Relaxed structures from a DFT study of RuCl4 adsorbed on Ru(0001)

They can include metastable forms and reference structures, such as a clean host or a free molecule. Learned potentials proposed many of the starting structures, and made any amorphous part.

A slab (Cl4Ru65), relaxed in rev-vdW-DF2 with the first 32 atoms held:
69
Lattice="10.8425 0 0 -5.4212 9.3898 0 0 0 22.5" pbc="T T F"
Ru 0 1.565 6
Ru 2.711 1.565 6
Ru 5.421 1.565 6
Ru 8.132 1.565 6
Ru -1.355 3.912 6
Ru 1.355 3.912 6
Ru 4.066 3.912 6
Ru 6.777 3.912 6
Ru -2.711 6.26 6
Ru 0 6.26 6
Ru 2.711 6.26 6
Ru 5.421 6.26 6
Ru -4.066 8.607 6
Ru -1.355 8.607 6
Ru 1.355 8.607 6
Ru 4.066 8.607 6
Ru 1.355 0.783 8.138
Ru 4.066 0.783 8.138
Ru 6.777 0.783 8.138
Ru 9.487 0.783 8.138
Ru 0 3.13 8.138
Ru 2.711 3.13 8.138
Ru 5.421 3.13 8.138
Ru 8.132 3.13 8.138
Ru -1.355 5.477 8.138
Ru 1.355 5.477 8.138
Ru 4.066 5.477 8.138
Ru 6.777 5.477 8.138
Ru -2.711 7.825 8.138
Ru 0 7.825 8.138
Ru 2.711 7.825 8.138
Ru 5.421 7.825 8.138
Ru 4.078 8.61 10.248
Ru 0.004 1.573 10.27
Ru 2.722 1.565 10.285
Ru 5.428 1.569 10.272
Ru 8.139 1.565 10.286
Ru -1.347 3.905 10.272
Ru 1.363 3.908 10.273
Ru 4.078 3.906 10.272
Ru 6.781 3.908 10.268
Ru 2.717 6.247 10.255
Ru -2.708 6.26 10.269
Ru 0.007 6.258 10.275
Ru 5.429 6.259 10.286
Ru -4.051 8.6 10.271
Ru -1.349 8.607 10.271
Ru 1.354 8.611 10.256
Ru 1.405 0.808 12.315
Ru 4.051 0.799 12.326
Ru 9.524 0.805 12.343
Ru 0.007 3.134 12.326
Ru 2.721 3.105 12.325
Ru 5.429 3.132 12.327
Ru 8.138 3.159 12.332
Ru -1.397 5.45 12.323
Ru 6.804 5.468 12.33
Ru -2.701 7.825 12.324
Ru 2.717 7.824 12.293
Ru 5.461 7.845 12.343
Ru 6.773 0.8 12.37
Ru 1.31 5.466 12.354
Ru 4.081 5.463 12.368
Ru -0.032 7.783 12.355
Cl 0.744 6.688 14.5
Cl 4.861 9.069 14.492
Ru 2.794 7.879 14.619
Cl 6.993 0.531 14.764
Cl 3.958 5.804 14.759

A slab (Cl4Ru65), relaxed in rev-vdW-DF2 with the first 32 atoms held:
69
Lattice="10.8425 0 0 -5.4212 9.3898 0 0 0 22.5" pbc="T T F"
Ru 0 1.565 6
Ru 2.711 1.565 6
Ru 5.421 1.565 6
Ru 8.132 1.565 6
Ru -1.355 3.912 6
Ru 1.355 3.912 6
Ru 4.066 3.912 6
Ru 6.777 3.912 6
Ru -2.711 6.26 6
Ru 0 6.26 6
Ru 2.711 6.26 6
Ru 5.421 6.26 6
Ru -4.066 8.607 6
Ru -1.355 8.607 6
Ru 1.355 8.607 6
Ru 4.066 8.607 6
Ru 1.355 0.783 8.138
Ru 4.066 0.783 8.138
Ru 6.777 0.783 8.138
Ru 9.487 0.783 8.138
Ru 0 3.13 8.138
Ru 2.711 3.13 8.138
Ru 5.421 3.13 8.138
Ru 8.132 3.13 8.138
Ru -1.355 5.477 8.138
Ru 1.355 5.477 8.138
Ru 4.066 5.477 8.138
Ru 6.777 5.477 8.138
Ru -2.711 7.825 8.138
Ru 0 7.825 8.138
Ru 2.711 7.825 8.138
Ru 5.421 7.825 8.138
Ru 0.007 6.231 10.244
Ru -1.381 8.623 10.223
Ru 1.383 8.616 10.244
Ru 0.01 1.559 10.294
Ru 2.722 1.563 10.291
Ru 5.429 1.563 10.273
Ru 8.142 1.565 10.274
Ru -1.35 3.904 10.274
Ru 1.365 3.911 10.276
Ru 4.067 3.908 10.27
Ru 6.79 3.905 10.267
Ru -2.706 6.254 10.273
Ru 2.707 6.262 10.29
Ru 5.425 6.261 10.27
Ru -4.058 8.599 10.291
Ru 4.072 8.6 10.276
Ru 0.008 7.82 12.2
Ru 1.348 0.787 12.337
Ru 6.768 0.828 12.342
Ru 9.526 0.794 12.332
Ru 0.009 3.091 12.332
Ru 2.72 3.11 12.33
Ru 8.135 3.128 12.327
Ru 5.424 3.171 12.326
Ru -1.399 5.463 12.342
Ru 4.099 5.458 12.321
Ru 6.742 5.455 12.326
Ru 5.443 7.827 12.33
Ru 4.102 0.783 12.36
Ru 1.354 5.444 12.403
Ru -2.694 7.793 12.36
Ru 2.739 7.842 12.403
Cl 5.499 0.384 14.476
Cl -1.649 6.784 14.476
Ru 0.673 7.436 14.508
Cl 1.281 5.17 14.785
Cl 2.94 8.043 14.786

A slab (Cl4Ru65), relaxed in rev-vdW-DF2 with the first 32 atoms held:
69
Lattice="10.8425 0 0 -5.4212 9.3898 0 0 0 22.5" pbc="T T F"
Ru 0 1.565 6
Ru 2.711 1.565 6
Ru 5.421 1.565 6
Ru 8.132 1.565 6
Ru -1.355 3.912 6
Ru 1.355 3.912 6
Ru 4.066 3.912 6
Ru 6.777 3.912 6
Ru -2.711 6.26 6
Ru 0 6.26 6
Ru 2.711 6.26 6
Ru 5.421 6.26 6
Ru -4.066 8.607 6
Ru -1.355 8.607 6
Ru 1.355 8.607 6
Ru 4.066 8.607 6
Ru 1.355 0.783 8.138
Ru 4.066 0.783 8.138
Ru 6.777 0.783 8.138
Ru 9.487 0.783 8.138
Ru 0 3.13 8.138
Ru 2.711 3.13 8.138
Ru 5.421 3.13 8.138
Ru 8.132 3.13 8.138
Ru -1.355 5.477 8.138
Ru 1.355 5.477 8.138
Ru 4.066 5.477 8.138
Ru 6.777 5.477 8.138
Ru -2.711 7.825 8.138
Ru 0 7.825 8.138
Ru 2.711 7.825 8.138
Ru 5.421 7.825 8.138
Ru -1.351 3.883 10.243
Ru -2.73 6.272 10.245
Ru 0.038 6.275 10.223
Ru 0.004 1.556 10.276
Ru 2.712 1.559 10.265
Ru 5.432 1.562 10.271
Ru 8.131 1.563 10.276
Ru 1.361 3.907 10.27
Ru 4.074 3.913 10.272
Ru 6.791 3.913 10.292
Ru 2.714 6.251 10.293
Ru 5.429 6.252 10.275
Ru -4.065 8.605 10.275
Ru -1.351 8.606 10.272
Ru 1.355 8.607 10.292
Ru 4.071 8.601 10.295
Ru -1.361 5.472 12.196
Ru 9.487 0.742 12.332
Ru 1.36 0.781 12.325
Ru 4.068 0.826 12.325
Ru 6.77 0.763 12.332
Ru 0.047 3.119 12.343
Ru 2.746 3.107 12.325
Ru 5.39 3.108 12.324
Ru 4.05 5.478 12.33
Ru 2.724 7.828 12.335
Ru 5.391 7.837 12.335
Ru -2.691 7.876 12.348
Ru 8.14 3.101 12.401
Ru 1.343 5.45 12.359
Ru 6.758 5.49 12.409
Ru -0.026 7.821 12.357
Cl 0.298 4.425 14.48
Ru -2.026 5.076 14.505
Cl -1.427 7.413 14.476
Cl 8.207 2.81 14.784
Cl 6.553 5.689 14.79

A slab (Cl4Ru65), relaxed in rev-vdW-DF2 with the first 32 atoms held:
69
Lattice="10.8425 0 0 -5.4212 9.3898 0 0 0 22.5" pbc="T T F"
Ru 0 1.565 6
Ru 2.711 1.565 6
Ru 5.421 1.565 6
Ru 8.132 1.565 6
Ru -1.355 3.912 6
Ru 1.355 3.912 6
Ru 4.066 3.912 6
Ru 6.777 3.912 6
Ru -2.711 6.26 6
Ru 0 6.26 6
Ru 2.711 6.26 6
Ru 5.421 6.26 6
Ru -4.066 8.607 6
Ru -1.355 8.607 6
Ru 1.355 8.607 6
Ru 4.066 8.607 6
Ru 1.355 0.783 8.138
Ru 4.066 0.783 8.138
Ru 6.777 0.783 8.138
Ru 9.487 0.783 8.138
Ru 0 3.13 8.138
Ru 2.711 3.13 8.138
Ru 5.421 3.13 8.138
Ru 8.132 3.13 8.138
Ru -1.355 5.477 8.138
Ru 1.355 5.477 8.138
Ru 4.066 5.477 8.138
Ru 6.777 5.477 8.138
Ru -2.711 7.825 8.138
Ru 0 7.825 8.138
Ru 2.711 7.825 8.138
Ru 5.421 7.825 8.138
Ru 1.376 3.913 10.248
Ru 6.774 3.914 10.246
Ru 4.076 8.589 10.248
Ru 0.018 1.555 10.265
Ru 2.718 1.555 10.281
Ru 5.425 1.559 10.284
Ru 8.13 1.561 10.256
Ru -1.353 3.915 10.257
Ru 4.075 3.906 10.287
Ru -2.704 6.259 10.284
Ru 0.008 6.261 10.274
Ru 2.713 6.258 10.309
Ru 5.432 6.256 10.287
Ru -4.054 8.606 10.28
Ru -1.346 8.602 10.266
Ru 1.358 8.6 10.273
Ru 6.767 0.741 12.349
Ru 4.07 0.764 12.332
Ru 9.489 0.813 12.291
Ru -0.024 3.113 12.294
Ru 2.742 3.14 12.319
Ru 5.399 3.15 12.341
Ru 8.133 3.128 12.343
Ru -1.324 5.506 12.348
Ru 1.374 5.468 12.338
Ru 4.082 5.467 12.339
Ru 6.748 5.488 12.341
Ru -2.692 7.83 12.332
Ru -0.023 7.838 12.333
Ru 2.728 7.814 12.338
Ru 5.428 7.794 12.319
Ru 1.363 0.778 12.385
Cl 8.112 0.351 14.484
Ru 9.477 2.347 14.499
Cl -0.313 4.528 14.482
Cl 7.391 3.559 14.595
Cl 0.686 1.162 14.722
